Relaxed structures from a DFT study of interstitial H near the interface of pseudomorphic Al0.25Ga0.75N on GaN(0001)

They can include metastable forms and reference structures, such as a clean host or a free molecule. Learned potentials proposed many of the starting structures, and made any amorphous part.

A periodic cell (Al20Ga140HN160, charge +1), relaxed in r2SCAN:
321
Lattice="12.7344 0 0 0 11.0283 0 0 0 25.7721" pbc="T T T"
N 9.545 1.808 0.641
N 0.023 7.372 0.641
N 0.005 1.811 0.685
N 3.184 1.84 0.662
N 6.366 1.842 0.707
N 1.617 4.606 0.685
N 4.777 4.598 0.705
N 7.93 4.605 0.685
N 3.186 7.356 0.707
N 6.364 7.354 0.661
N 9.527 7.374 0.684
N 1.601 10.108 0.705
N 4.774 10.11 0.708
N 7.953 10.108 0.705
N 11.141 10.105 0.706
N 11.144 4.595 0.794
Ga 9.47 3.624 1.243
Ga 11.147 6.53 1.242
Ga 1.61 0.912 1.332
Ga 4.77 0.921 1.333
Ga 7.95 0.911 1.333
Ga 11.137 0.914 1.327
Ga 0.08 3.63 1.257
Ga 3.198 3.669 1.332
Ga 6.352 3.675 1.344
Ga 1.596 6.441 1.328
Ga 4.78 6.438 1.332
Ga 7.944 6.442 1.327
Ga 0.009 9.2 1.332
Ga 3.188 9.19 1.345
Ga 6.362 9.184 1.333
Ga 9.541 9.205 1.343
N 0.032 3.657 3.244
N 9.512 3.653 3.234
Ga 11.138 4.599 3.209
N 11.143 6.479 3.233
N 1.591 0.922 3.29
N 4.773 0.921 3.29
N 7.962 0.922 3.29
N 11.14 0.924 3.286
N 3.18 3.676 3.29
N 6.368 3.678 3.297
N 1.586 6.433 3.286
N 4.777 6.434 3.29
N 7.96 6.433 3.286
N 0 9.188 3.29
N 3.183 9.19 3.297
N 6.367 9.188 3.29
N 9.55 9.191 3.297
Ga 3.185 1.838 3.935
Ga 6.365 1.837 3.931
Ga 9.552 1.829 3.936
Ga 12.732 1.829 3.933
Ga 1.598 4.603 3.933
Ga 4.774 4.597 3.931
Ga 7.951 4.603 3.932
Ga 0.009 7.356 3.935
Ga 3.186 7.353 3.931
Ga 6.364 7.354 3.934
Ga 9.54 7.356 3.932
Ga 1.594 10.11 3.931
Ga 4.776 10.11 3.931
Ga 7.955 10.11 3.931
Ga 11.143 10.109 3.931
H 11.16 4.586 5.132
N 0.001 1.843 5.886
N 3.184 1.839 5.887
N 6.368 1.839 5.885
N 9.551 1.843 5.887
N 1.588 4.593 5.886
N 4.776 4.597 5.884
N 7.964 4.594 5.885
N 3.18 7.349 5.885
N 6.371 7.35 5.886
N 9.556 7.351 5.885
N 12.73 7.351 5.886
N 1.593 10.109 5.884
N 4.776 10.108 5.885
N 7.958 10.109 5.884
N 11.143 10.114 5.885
N 11.145 4.594 6.14
Ga 1.597 0.914 6.529
Ga 4.776 0.917 6.528
Ga 7.953 0.914 6.529
Ga 11.143 0.92 6.535
Ga 3.191 3.676 6.529
Ga 6.361 3.675 6.529
Ga 1.593 6.434 6.535
Ga 4.775 6.434 6.528
Ga 7.959 6.434 6.534
Ga 0.003 9.198 6.53
Ga 3.185 9.189 6.528
Ga 6.366 9.189 6.528
Ga 9.548 9.198 6.53
Ga 0.058 3.643 6.595
Ga 9.496 3.645 6.59
Ga 11.143 6.497 6.591
N 1.591 0.919 8.48
N 4.776 0.92 8.479
N 7.96 0.919 8.48
N 11.143 0.921 8.485
N 0.011 3.67 8.524
N 3.184 3.678 8.48
N 6.368 3.677 8.482
N 9.541 3.671 8.518
N 1.59 6.432 8.484
N 4.775 6.433 8.479
N 7.961 6.432 8.484
N 11.143 6.445 8.519
N 0.001 9.191 8.48
N 3.184 9.19 8.481
N 6.367 9.19 8.478
N 9.55 9.191 8.482
Ga 0.003 1.826 9.144
Ga 3.185 1.838 9.121
Ga 6.367 1.837 9.123
Ga 9.549 1.828 9.14
Ga 1.604 4.599 9.144
Ga 4.775 4.596 9.124
Ga 7.951 4.599 9.142
Ga 11.142 4.596 9.143
Ga 0.008 7.359 9.14
Ga 3.185 7.352 9.124
Ga 6.366 7.353 9.121
Ga 9.543 7.358 9.142
Ga 1.593 10.11 9.124
Ga 4.777 10.11 9.122
Ga 7.956 10.11 9.124
Ga 11.144 10.108 9.126
N 0 1.832 11.089
N 3.184 1.839 11.07
N 6.368 1.836 11.075
N 9.551 1.835 11.083
N 1.597 4.598 11.088
N 4.774 4.596 11.075
N 7.959 4.598 11.087
N 11.141 4.597 11.088
N 3.184 7.35 11.075
N 0.003 7.354 11.083
N 6.367 7.352 11.07
N 9.548 7.352 11.088
N 1.59 10.111 11.076
N 4.778 10.111 11.074
N 7.957 10.111 11.076
N 11.145 10.11 11.078
Ga 1.597 0.918 11.723
Ga 4.774 0.92 11.717
Ga 7.958 0.918 11.723
Ga 11.141 0.917 11.728
Ga 0.002 3.675 11.715
Ga 3.187 3.673 11.723
Ga 6.365 3.675 11.711
Ga 9.549 3.674 11.726
Ga 1.594 6.436 11.727
Ga 4.777 6.434 11.718
Ga 7.954 6.436 11.727
Ga 11.144 6.436 11.726
Ga 0.001 9.191 11.724
Ga 3.185 9.19 11.706
Ga 6.367 9.189 11.717
Ga 9.55 9.193 11.713
N 1.624 0.937 13.678
N 4.745 0.937 13.674
N 7.989 0.937 13.678
N 11.112 0.936 13.682
N 3.185 3.64 13.678
N 9.55 3.64 13.68
N 0 3.676 13.657
N 6.367 3.676 13.654
N 1.562 6.452 13.681
N 4.807 6.451 13.675
N 7.928 6.452 13.68
N 11.174 6.452 13.68
N 0 9.156 13.679
N 3.184 9.19 13.651
N 6.367 9.155 13.674
N 9.551 9.192 13.656
Ga 0.001 1.838 14.296
Al 3.185 1.838 14.281
Ga 6.367 1.838 14.294
Al 9.55 1.838 14.283
Ga 1.593 4.595 14.296
Ga 4.776 4.596 14.294
Ga 7.958 4.595 14.296
Ga 11.143 4.595 14.297
Al 0.001 7.353 14.283
Ga 3.185 7.354 14.294
Al 6.367 7.353 14.281
Ga 9.551 7.353 14.296
Ga 1.593 10.109 14.294
Ga 4.775 10.109 14.291
Ga 7.958 10.109 14.294
Ga 11.142 10.109 14.298
N 3.184 1.838 16.173
N 9.551 1.839 16.175
N 6.367 1.874 16.248
N 4.806 4.578 16.248
N 7.928 4.577 16.25
N 0 7.352 16.175
N 3.184 7.388 16.248
N 6.367 7.353 16.173
N 1.623 10.092 16.249
N 4.745 10.092 16.245
N 7.99 10.092 16.249
N 0 1.874 16.25
N 1.561 4.577 16.25
N 11.174 4.578 16.251
N 9.551 7.388 16.25
N 11.112 10.092 16.252
Ga 4.769 0.922 16.849
Al 0 3.677 16.849
Al 6.367 3.676 16.846
Ga 4.782 6.437 16.849
Al 3.184 9.191 16.845
Ga 6.366 9.184 16.849
Al 9.55 9.19 16.847
Ga 1.598 0.923 16.851
Ga 7.965 0.923 16.851
Ga 11.137 0.924 16.852
Ga 3.184 3.669 16.85
Ga 9.551 3.67 16.852
Ga 1.586 6.437 16.852
Ga 7.953 6.437 16.851
Ga 11.149 6.437 16.852
Ga 0.001 9.183 16.851
N -0.001 3.677 18.741
N 6.367 3.677 18.738
N 3.184 9.191 18.736
N 9.55 9.19 18.739
N 1.624 0.939 18.808
N 4.742 0.938 18.805
N 7.992 0.939 18.808
N 11.11 0.94 18.81
N 3.183 3.639 18.808
N 9.551 3.639 18.811
N 1.559 6.452 18.81
N 4.808 6.453 18.805
N 7.926 6.452 18.81
N 11.175 6.452 18.811
N 0 9.152 18.808
N 6.366 9.153 18.805
Ga 0.001 1.846 19.409
Al 3.185 1.838 19.404
Ga 6.366 1.844 19.405
Al 9.55 1.839 19.409
Ga 1.586 4.591 19.409
Ga 4.781 4.593 19.405
Ga 7.953 4.591 19.408
Ga 11.148 4.592 19.411
Al 0 7.352 19.409
Ga 3.185 7.36 19.405
Al 6.366 7.354 19.404
Ga 9.552 7.359 19.409
Ga 1.599 10.106 19.405
Ga 4.77 10.107 19.406
Ga 7.963 10.106 19.405
Ga 11.137 10.106 19.404
N 3.186 1.838 21.294
N 9.55 1.841 21.302
N 6.365 7.354 21.294
N 12.732 7.352 21.302
N 0.001 1.878 21.372
N 6.365 1.876 21.364
N 1.558 4.575 21.372
N 4.808 4.578 21.363
N 7.927 4.575 21.371
N 11.175 4.577 21.376
N 3.185 7.392 21.364
N 9.553 7.39 21.372
N 1.626 10.09 21.364
N 4.742 10.091 21.366
N 7.99 10.09 21.364
N 11.109 10.09 21.362
Ga 1.603 0.922 21.96
Ga 4.769 0.922 21.965
Ga 7.96 0.922 21.96
Ga 11.136 0.92 21.957
Al -0.001 3.677 21.973
Ga 3.187 3.667 21.959
Al 6.364 3.674 21.962
Ga 9.551 3.67 21.97
Ga 1.59 6.439 21.958
Ga 4.781 6.438 21.963
Ga 7.948 6.439 21.957
Ga 11.149 6.437 21.97
Ga 0.001 9.188 21.959
Al 3.185 9.191 21.965
Ga 6.365 9.184 21.964
Al 9.55 9.194 21.961
N 1.632 0.938 23.919
N 4.741 0.939 23.925
N 7.987 0.938 23.918
N 11.107 0.934 23.916
N 3.188 3.634 23.919
N 9.552 3.638 23.945
N 6.361 3.673 23.856
N 12.731 3.678 23.88
N 1.563 6.457 23.916
N 4.809 6.453 23.924
N 7.917 6.457 23.916
N 11.177 6.452 23.945
N 0.001 9.156 23.918
N 3.185 9.191 23.861
N 6.365 9.151 23.924
N 9.549 9.197 23.856
Ga 0.003 1.825 24.501
Al 3.186 1.838 24.531
Ga 6.364 1.842 24.522
Al 9.547 1.823 24.513
Ga 1.605 4.601 24.501
Ga 4.778 4.594 24.52
Ga 7.938 4.601 24.502
Ga 11.145 4.594 24.532
Al 0.013 7.362 24.513
Ga 3.188 7.36 24.522
Al 6.362 7.355 24.531
Ga 9.535 7.367 24.501
Ga 1.6 10.107 24.52
Ga 4.772 10.109 24.524
Ga 7.957 10.108 24.52
Ga 11.139 10.104 24.519

A periodic cell (Al20Ga140HN160, net moment 1 μB), relaxed in r2SCAN:
321
Lattice="12.7344 0 0 0 11.0283 0 0 0 25.7721" pbc="T T T"
N 0.001 1.832 0.702
N 3.188 1.828 0.654
N 6.371 1.838 0.705
N 9.553 1.835 0.661
N 1.596 4.59 0.711
N 4.788 4.595 0.699
N 7.963 4.592 0.706
N 11.145 4.592 0.705
N 0.001 7.351 0.659
N 3.191 7.355 0.701
N 6.373 7.35 0.659
N 9.556 7.351 0.708
N 1.596 10.104 0.705
N 4.779 10.105 0.705
N 7.964 10.106 0.706
N 11.143 10.104 0.707
Ga 1.599 0.916 1.324
Ga 4.777 0.916 1.325
Ga 7.967 0.918 1.329
Ga 11.137 0.917 1.328
Ga 3.202 3.659 1.296
Ga 6.375 3.673 1.338
Ga 9.553 3.666 1.328
Ga 12.729 3.666 1.322
Ga 1.592 6.444 1.31
Ga 4.787 6.436 1.324
Ga 7.959 6.434 1.329
Ga 11.151 6.433 1.331
Ga 0.002 9.183 1.328
Ga 3.188 9.19 1.339
Ga 6.372 9.182 1.329
Ga 9.553 9.186 1.342
N 1.595 0.916 3.285
N 4.778 0.916 3.285
N 7.963 0.917 3.287
N 11.141 0.915 3.287
N 0.006 3.666 3.285
N 3.219 3.654 3.264
N 6.375 3.674 3.293
N 9.556 3.67 3.289
N 1.601 6.433 3.277
N 4.783 6.434 3.284
N 7.963 6.432 3.287
N 11.153 6.428 3.293
N 0.004 9.184 3.288
N 3.187 9.19 3.293
N 6.371 9.186 3.287
N 9.553 9.185 3.296
Ga 1.635 4.57 3.774
Ga -0.001 1.826 3.919
Ga 3.188 1.822 3.914
Ga 6.371 1.835 3.922
Ga 9.55 1.833 3.929
Ga 4.792 4.6 3.91
Ga 7.965 4.596 3.923
Ga 11.142 4.587 3.92
Ga 9.555 7.348 3.927
Ga 0.006 7.354 3.923
Ga 3.194 7.354 3.918
Ga 6.375 7.353 3.927
Ga 1.594 10.105 3.924
Ga 4.782 10.107 3.921
Ga 7.961 10.107 3.926
Ga 11.143 10.104 3.923
H 0.616 5.156 5.506
N 1.466 4.667 5.832
N 6.359 1.846 5.88
N 9.545 1.837 5.886
N 12.722 1.803 5.881
N 3.159 1.855 5.875
N 4.749 4.608 5.873
N 7.949 4.599 5.88
N 11.149 4.584 5.891
N 0.014 7.344 5.892
N 9.556 7.345 5.885
N 3.209 7.376 5.88
N 6.371 7.357 5.883
N 1.591 10.106 5.883
N 4.778 10.124 5.879
N 7.958 10.11 5.882
N 11.136 10.097 5.88
Ga 1.583 0.905 6.531
Ga 4.776 0.926 6.522
Ga 7.951 0.919 6.524
Ga 11.118 0.894 6.528
Ga 3.233 3.648 6.539
Ga 6.365 3.679 6.522
Ga 9.532 3.674 6.525
Ga 4.788 6.447 6.53
Ga 7.96 6.436 6.526
Ga 11.139 6.432 6.539
Ga 3.196 9.217 6.528
Ga 6.368 9.197 6.524
Ga 9.543 9.184 6.525
Ga 12.727 9.197 6.526
Ga 12.643 3.566 6.602
Ga 1.643 6.561 6.601
N 1.583 0.919 8.481
N 4.764 0.929 8.474
N 7.95 0.922 8.477
N 11.135 0.917 8.481
N 3.159 3.69 8.46
N 6.354 3.682 8.476
N 9.542 3.678 8.478
N 12.722 3.665 8.513
N 1.596 6.446 8.511
N 4.772 6.439 8.48
N 7.956 6.435 8.479
N 11.141 6.432 8.487
N 3.182 9.195 8.483
N 6.362 9.196 8.478
N 9.545 9.19 8.481
N 12.73 9.192 8.48
Ga 3.172 1.837 9.121
Ga 6.361 1.841 9.119
Ga 9.541 1.838 9.12
Ga 12.725 1.817 9.146
Ga 1.579 4.602 9.133
Ga 4.769 4.606 9.123
Ga 7.95 4.599 9.121
Ga 11.121 4.6 9.138
Ga 3.198 7.366 9.146
Ga 6.368 7.359 9.12
Ga 9.544 7.353 9.125
Ga 12.72 7.362 9.136
Ga 1.587 10.108 9.126
Ga 4.775 10.118 9.122
Ga 7.953 10.113 9.12
Ga 11.135 10.108 9.125
N 3.176 1.844 11.067
N 6.361 1.839 11.072
N 9.545 1.84 11.071
N 12.728 1.833 11.089
N 1.587 4.599 11.078
N 4.763 4.598 11.072
N 7.954 4.598 11.074
N 11.132 4.598 11.084
N 3.182 7.354 11.088
N 6.363 7.355 11.07
N 9.546 7.351 11.077
N 12.729 7.355 11.079
N 1.585 10.112 11.079
N 4.773 10.116 11.075
N 7.952 10.113 11.075
N 11.14 10.111 11.078
Ga 1.59 0.92 11.723
Ga 4.769 0.924 11.716
Ga 7.954 0.921 11.716
Ga 11.131 0.918 11.723
Ga 3.177 3.677 11.721
Ga 6.36 3.678 11.704
Ga 9.541 3.674 11.72
Ga 12.726 3.677 11.712
Ga 1.586 6.438 11.723
Ga 4.776 6.436 11.722
Ga 7.952 6.436 11.718
Ga 11.137 6.437 11.724
Ga 3.181 9.197 11.712
Ga 6.363 9.192 11.717
Ga 9.544 9.191 11.707
Ga 12.729 9.193 11.723
N 6.362 3.678 13.649
N 1.62 0.938 13.678
N 4.74 0.939 13.674
N 7.986 0.938 13.674
N 11.107 0.937 13.679
N 3.179 3.642 13.676
N 9.546 3.641 13.677
N 12.73 3.677 13.655
N 1.558 6.452 13.678
N 4.804 6.452 13.677
N 7.924 6.452 13.675
N 11.17 6.452 13.679
N 3.18 9.193 13.655
N 6.363 9.156 13.675
N 9.547 9.191 13.652
N 12.731 9.156 13.679
Al 3.181 1.839 14.282
Ga 6.364 1.84 14.291
Al 9.546 1.839 14.281
Ga 12.73 1.839 14.294
Ga 1.587 4.596 14.295
Ga 4.773 4.596 14.294
Ga 7.954 4.596 14.292
Ga 11.138 4.596 14.294
Ga 3.181 7.354 14.294
Al 6.365 7.354 14.28
Ga 9.546 7.354 14.294
Al 12.731 7.354 14.282
Ga 1.589 10.11 14.296
Ga 4.773 10.111 14.293
Ga 7.956 10.111 14.292
Ga 11.138 10.109 14.295
N 3.182 1.839 16.173
N 9.548 1.838 16.173
N 6.365 1.875 16.246
N 12.732 1.874 16.248
N 1.558 4.577 16.249
N 4.804 4.577 16.248
N 7.925 4.577 16.247
N 11.171 4.577 16.249
N 3.182 7.388 16.248
N 6.365 7.353 16.172
N 9.548 7.388 16.248
N 12.732 7.352 16.174
N 1.621 10.092 16.25
N 4.742 10.092 16.247
N 7.988 10.092 16.247
N 11.109 10.091 16.249
Ga 7.963 0.923 16.85
Al 6.365 3.676 16.846
Al 12.732 3.676 16.848
Al 3.182 9.191 16.847
Al 9.548 9.19 16.847
Ga 1.596 0.923 16.852
Ga 4.767 0.923 16.851
Ga 11.134 0.923 16.851
Ga 3.181 3.669 16.852
Ga 9.548 3.669 16.851
Ga 1.584 6.437 16.852
Ga 4.78 6.437 16.851
Ga 7.95 6.437 16.85
Ga 11.146 6.437 16.851
Ga 6.365 9.184 16.85
Ga 12.732 9.183 16.852
N -0.001 3.676 18.738
N 6.366 3.676 18.737
N 3.183 9.19 18.737
N 9.55 9.19 18.737
N 1.624 0.938 18.807
N 4.742 0.938 18.806
N 7.991 0.938 18.806
N 11.109 0.938 18.807
N 3.183 3.637 18.807
N 9.55 3.637 18.806
N 1.558 6.452 18.807
N 4.808 6.452 18.806
N 7.925 6.452 18.806
N 11.175 6.452 18.807
N -0.001 9.151 18.807
N 6.367 9.152 18.806
Ga -0.001 1.844 19.409
Al 3.183 1.837 19.408
Ga 6.367 1.844 19.408
Al 9.55 1.837 19.407
Ga 1.585 4.591 19.41
Ga 4.781 4.591 19.409
Ga 7.953 4.591 19.408
Ga 11.147 4.591 19.409
Al -0.001 7.351 19.408
Ga 3.183 7.358 19.409
Al 6.367 7.352 19.407
Ga 9.55 7.358 19.409
Ga 1.597 10.105 19.408
Ga 4.77 10.105 19.408
Ga 7.964 10.105 19.409
Ga 11.136 10.105 19.409
N 3.185 1.837 21.296
N 9.551 1.837 21.296
N 0.001 7.351 21.297
N 6.369 7.351 21.295
N 0 1.875 21.367
N 6.369 1.875 21.365
N 1.56 4.574 21.367
N 4.81 4.575 21.366
N 7.927 4.575 21.365
N 11.176 4.575 21.367
N 3.185 7.389 21.366
N 9.552 7.389 21.366
N 1.625 10.088 21.365
N 4.744 10.088 21.365
N 7.993 10.089 21.366
N 11.11 10.088 21.366
Ga 1.599 0.921 21.965
Ga 4.771 0.921 21.966
Ga 7.967 0.921 21.968
Ga 11.136 0.921 21.967
Al 0.001 3.674 21.969
Ga 3.185 3.667 21.967
Al 6.369 3.674 21.967
Ga 9.551 3.667 21.967
Ga 1.586 6.436 21.968
Ga 4.784 6.436 21.965
Ga 7.954 6.436 21.967
Ga 11.149 6.436 21.967
Ga 0 9.181 21.967
Al 3.185 9.189 21.967
Ga 6.369 9.181 21.967
Al 9.552 9.188 21.969
N 1.628 0.936 23.922
N 4.745 0.936 23.922
N 7.996 0.937 23.924
N 11.108 0.936 23.924
N 3.187 3.633 23.926
N 9.553 3.633 23.924
N 0.002 3.674 23.863
N 6.372 3.673 23.859
N 1.559 6.451 23.926
N 4.814 6.453 23.922
N 7.927 6.451 23.924
N 11.179 6.451 23.924
N 0.002 9.148 23.924
N 6.37 9.148 23.924
N 3.186 9.189 23.859
N 9.553 9.188 23.861
Ga 0.001 1.837 24.52
Al 3.187 1.832 24.526
Ga 6.37 1.84 24.523
Al 9.553 1.835 24.533
Ga 1.591 4.59 24.521
Ga 4.786 4.593 24.517
Ga 7.959 4.591 24.524
Ga 11.147 4.592 24.522
Al 0.001 7.351 24.531
Ga 3.189 7.356 24.519
Al 6.372 7.351 24.532
Ga 9.553 7.354 24.525
Ga 1.598 10.104 24.523
Ga 4.775 10.104 24.523
Ga 7.965 10.105 24.525
Ga 11.14 10.104 24.525

A periodic cell (Al20Ga140HN160, charge -1), relaxed in r2SCAN:
321
Lattice="12.7344 0 0 0 11.0283 0 0 0 25.7721" pbc="T T T"
N 12.733 7.35 0.644
N 3.178 1.842 0.671
N 6.365 1.845 0.715
N 9.553 1.842 0.671
N 12.733 1.817 0.687
N 1.587 4.594 0.691
N 4.77 4.594 0.716
N 7.961 4.593 0.716
N 11.144 4.594 0.691
N 3.198 7.364 0.685
N 6.365 7.356 0.663
N 9.532 7.364 0.684
N 1.589 10.098 0.713
N 4.773 10.116 0.712
N 7.957 10.116 0.712
N 11.142 10.098 0.713
Ga 1.593 0.913 1.343
Ga 4.765 0.93 1.346
Ga 7.965 0.93 1.346
Ga 11.138 0.913 1.343
Ga 12.733 3.657 1.324
Ga 1.598 6.443 1.311
Ga 4.779 6.439 1.339
Ga 7.952 6.439 1.339
Ga 11.133 6.443 1.311
Ga 6.365 9.188 1.341
Ga 3.165 3.679 1.364
Ga 6.365 3.682 1.36
Ga 9.566 3.679 1.365
Ga 3.184 9.19 1.351
Ga 9.547 9.19 1.351
Ga 12.732 9.163 1.363
N 12.733 3.586 3.233
N 1.662 6.475 3.223
N 11.068 6.475 3.223
N 1.599 0.892 3.296
N 4.77 0.935 3.299
N 7.96 0.935 3.299
N 11.132 0.893 3.296
N 3.147 3.693 3.314
N 6.365 3.685 3.308
N 9.584 3.693 3.314
N 4.79 6.436 3.292
N 7.941 6.436 3.292
N 12.732 9.141 3.314
N 3.196 9.201 3.3
N 6.365 9.197 3.296
N 9.534 9.202 3.3
Ga 6.365 1.849 3.934
Ga 12.733 1.807 3.918
Ga 3.167 1.855 3.936
Ga 9.564 1.855 3.936
Ga 4.753 4.596 3.932
Ga 7.978 4.596 3.932
Ga 3.2 7.36 3.918
Ga 6.365 7.355 3.936
Ga 9.531 7.36 3.918
Ga 1.58 10.082 3.933
Ga 4.774 10.123 3.932
Ga 7.956 10.124 3.932
Ga 11.15 10.082 3.933
Ga 1.484 4.655 3.965
Ga 11.248 4.656 3.966
Ga 12.733 7.225 3.968
H 12.732 5.514 4.596
N 3.189 1.833 5.895
N 6.365 1.837 5.894
N 9.541 1.832 5.895
N 12.732 1.84 5.885
N 1.631 4.571 5.947
N 4.78 4.595 5.893
N 7.95 4.595 5.893
N 11.099 4.571 5.947
N 3.179 7.35 5.885
N 6.365 7.351 5.893
N 9.55 7.351 5.885
N 12.732 7.4 5.949
N 1.593 10.117 5.895
N 4.775 10.106 5.891
N 7.955 10.106 5.891
N 11.137 10.117 5.894
Ga 1.591 0.926 6.52
Ga 4.774 0.914 6.523
Ga 7.956 0.914 6.523
Ga 11.139 0.926 6.52
Ga 3.2 3.666 6.54
Ga 6.365 3.678 6.522
Ga 9.529 3.666 6.54
Ga 12.732 3.687 6.524
Ga 1.58 6.427 6.525
Ga 4.768 6.431 6.52
Ga 7.961 6.431 6.52
Ga 11.15 6.427 6.525
Ga 3.178 9.187 6.52
Ga 6.365 9.187 6.522
Ga 9.552 9.187 6.52
Ga 12.732 9.214 6.54
N 1.591 0.922 8.484
N 4.775 0.915 8.484
N 7.954 0.915 8.484
N 11.138 0.922 8.484
N 3.193 3.67 8.502
N 6.364 3.675 8.487
N 9.536 3.67 8.502
N 12.732 3.674 8.494
N 1.591 6.434 8.492
N 4.772 6.432 8.483
N 7.956 6.432 8.483
N 11.137 6.434 8.492
N 3.181 9.19 8.485
N 6.364 9.188 8.482
N 9.548 9.19 8.485
N 12.732 9.204 8.502
Ga 3.184 1.835 9.118
Ga 6.365 1.836 9.115
Ga 9.546 1.835 9.118
Ga 12.732 1.837 9.116
Ga 1.593 4.593 9.111
Ga 4.775 4.596 9.121
Ga 7.954 4.596 9.121
Ga 11.136 4.593 9.111
Ga 3.18 7.35 9.115
Ga 6.364 7.35 9.11
Ga 9.549 7.35 9.115
Ga 12.732 7.356 9.109
Ga 1.591 10.114 9.119
Ga 4.774 10.107 9.114
Ga 7.955 10.107 9.114
Ga 11.139 10.114 9.119
N 3.182 1.835 11.075
N 6.364 1.835 11.076
N 9.547 1.835 11.075
N 12.732 1.833 11.078
N 1.592 4.595 11.076
N 4.772 4.597 11.081
N 7.956 4.597 11.081
N 11.136 4.595 11.076
N 3.182 7.35 11.077
N 9.546 7.35 11.077
N 6.364 7.352 11.069
N 12.732 7.353 11.071
N 1.589 10.111 11.08
N 4.776 10.109 11.075
N 7.953 10.109 11.075
N 11.139 10.111 11.08
Ga 1.59 0.919 11.712
Ga 4.772 0.918 11.71
Ga 7.957 0.918 11.71
Ga 11.138 0.919 11.712
Ga 3.181 3.674 11.708
Ga 6.364 3.675 11.701
Ga 9.548 3.674 11.708
Ga 12.731 3.676 11.695
Ga 1.587 6.433 11.706
Ga 4.774 6.434 11.71
Ga 7.954 6.434 11.711
Ga 11.142 6.433 11.706
Ga 3.182 9.189 11.699
Ga 6.364 9.187 11.708
Ga 9.547 9.189 11.699
Ga 12.731 9.188 11.707
N 12.731 3.675 13.647
N 3.181 9.189 13.649
N 9.547 9.19 13.649
N 1.62 0.937 13.674
N 4.742 0.935 13.673
N 7.986 0.935 13.673
N 11.108 0.936 13.674
N 3.181 3.639 13.672
N 9.547 3.639 13.672
N 6.364 3.674 13.65
N 1.558 6.45 13.671
N 4.804 6.451 13.673
N 7.924 6.45 13.673
N 11.17 6.45 13.671
N 6.364 9.153 13.671
N 12.731 9.154 13.671
Al 3.181 1.837 14.273
Ga 6.364 1.837 14.286
Al 9.547 1.837 14.273
Ga 12.731 1.838 14.285
Ga 1.588 4.594 14.283
Ga 4.772 4.594 14.285
Ga 7.956 4.594 14.285
Ga 11.14 4.594 14.283
Ga 3.18 7.351 14.284
Al 6.364 7.352 14.274
Ga 9.548 7.351 14.284
Al 12.731 7.351 14.271
Ga 1.589 10.108 14.285
Ga 4.772 10.108 14.286
Ga 7.956 10.108 14.286
Ga 11.139 10.108 14.285
N 3.181 1.837 16.167
N 9.547 1.837 16.167
N 6.364 1.873 16.243
N 12.731 1.873 16.242
N 1.558 4.576 16.241
N 4.803 4.577 16.242
N 7.925 4.576 16.242
N 11.17 4.576 16.241
N 3.181 7.387 16.242
N 6.364 7.352 16.167
N 9.547 7.387 16.242
N 12.731 7.351 16.165
N 1.62 10.091 16.242
N 4.742 10.091 16.242
N 7.986 10.091 16.242
N 11.108 10.09 16.242
Ga 1.595 0.922 16.845
Ga 4.766 0.922 16.846
Ga 7.962 0.922 16.846
Ga 11.133 0.922 16.845
Ga 3.18 3.668 16.845
Al 6.364 3.675 16.842
Ga 9.547 3.668 16.845
Al 12.731 3.675 16.841
Ga 1.583 6.436 16.844
Ga 4.778 6.436 16.846
Ga 7.95 6.436 16.846
Ga 11.146 6.436 16.844
Al 3.181 9.189 16.841
Ga 6.364 9.183 16.846
Al 9.547 9.19 16.841
Ga 12.731 9.182 16.844
N 6.364 3.675 18.732
N 12.731 3.675 18.731
N 3.181 9.19 18.731
N 9.547 9.19 18.731
N 1.623 0.938 18.8
N 4.74 0.938 18.802
N 7.989 0.938 18.802
N 11.106 0.938 18.8
N 3.181 3.637 18.8
N 9.547 3.637 18.8
N 1.556 6.452 18.799
N 4.806 6.452 18.801
N 7.923 6.451 18.801
N 11.172 6.452 18.8
N 6.364 9.152 18.801
N 12.731 9.152 18.799
Al 3.181 1.837 19.406
Ga 6.364 1.845 19.411
Al 9.547 1.837 19.406
Ga 12.732 1.843 19.407
Ga 1.583 4.591 19.407
Ga 4.779 4.591 19.408
Ga 7.95 4.591 19.408
Ga 11.145 4.591 19.407
Ga 3.181 7.359 19.407
Al 6.364 7.352 19.406
Ga 9.547 7.359 19.407
Al 12.732 7.352 19.404
Ga 1.595 10.105 19.406
Ga 4.767 10.106 19.409
Ga 7.961 10.106 19.409
Ga 11.134 10.105 19.406
N 3.182 1.837 21.292
N 9.547 1.837 21.292
N 6.365 7.353 21.291
N 12.732 7.353 21.289
N 6.365 1.877 21.366
N 12.732 1.873 21.361
N 1.557 4.575 21.36
N 4.807 4.575 21.361
N 7.922 4.575 21.361
N 11.172 4.575 21.36
N 3.183 7.391 21.361
N 9.547 7.391 21.361
N 1.623 10.09 21.359
N 4.741 10.092 21.363
N 7.988 10.092 21.363
N 11.107 10.09 21.359
Ga 1.598 0.921 21.971
Ga 4.766 0.924 21.976
Ga 7.963 0.924 21.976
Ga 11.131 0.921 21.971
Ga 3.182 3.667 21.971
Al 6.365 3.677 21.976
Ga 9.547 3.667 21.971
Al 12.732 3.674 21.968
Ga 1.583 6.437 21.967
Ga 4.781 6.436 21.97
Ga 7.948 6.435 21.97
Ga 11.146 6.437 21.967
Al 3.181 9.192 21.97
Ga 6.365 9.183 21.973
Al 9.548 9.192 21.97
Ga 12.732 9.183 21.968
N 1.629 0.935 23.921
N 4.739 0.942 23.928
N 7.991 0.942 23.928
N 11.101 0.935 23.921
N 3.184 3.634 23.92
N 9.546 3.634 23.92
N 6.365 3.678 23.866
N 12.732 3.672 23.853
N 1.557 6.454 23.915
N 4.812 6.451 23.919
N 7.918 6.45 23.919
N 11.173 6.455 23.915
N 3.183 9.195 23.856
N 6.365 9.151 23.925
N 9.547 9.196 23.856
N 12.732 9.152 23.917
Al 3.18 1.84 24.547
Ga 6.365 1.846 24.539
Al 9.55 1.84 24.547
Ga 12.732 1.834 24.523
Ga 1.586 4.591 24.525
Ga 4.775 4.592 24.54
Ga 7.955 4.592 24.54
Ga 11.144 4.591 24.525
Ga 3.187 7.36 24.521
Al 6.365 7.352 24.541
Ga 9.543 7.36 24.521
Al 12.732 7.353 24.532
Ga 1.592 10.104 24.538
Ga 4.769 10.11 24.536
Ga 7.961 10.11 24.536
Ga 11.138 10.104 24.538
